Relaxed crystal structures

CoO (F-43m), relaxed in r2SCAN+U+rVV10:
{"group": "F-43m", "cell": {"a": 4.545}, "sites": [["Co", "4a", 0, 0, 0], ["O", "4c", 0.25, 0.25, 0.25]]}

Co2O3 (R-3c), relaxed in r2SCAN+U+rVV10:
{"group": "R-3c", "cell": {"a": 4.756, "c": 12.899}, "sites": [["Co", "12c", 0, 0, 0.3473], ["O", "18e", 0.303, 0, 0.25]]}

Co3O4 (I-4), relaxed in r2SCAN+U+rVV10:
{"group": "I-4", "cell": {"a": 4.633, "c": 8.477}, "sites": [["Co", "2a", 0, 0, 0], ["Co", "2b", 0, 0, 0.5], ["Co", "2c", 0, 0.5, 0.25], ["O", "8g", 0.2075, 0.2745, 0.1113]]}

CoO (P42/mnm), relaxed in r2SCAN+U+rVV10:
{"group": "P4_2/mnm", "cell": {"a": 5.558, "c": 3.21}, "sites": [["Co", "4f", 0.319, 0.319, 0], ["O", "4g", 0.3208, 0.6792, 0]]}
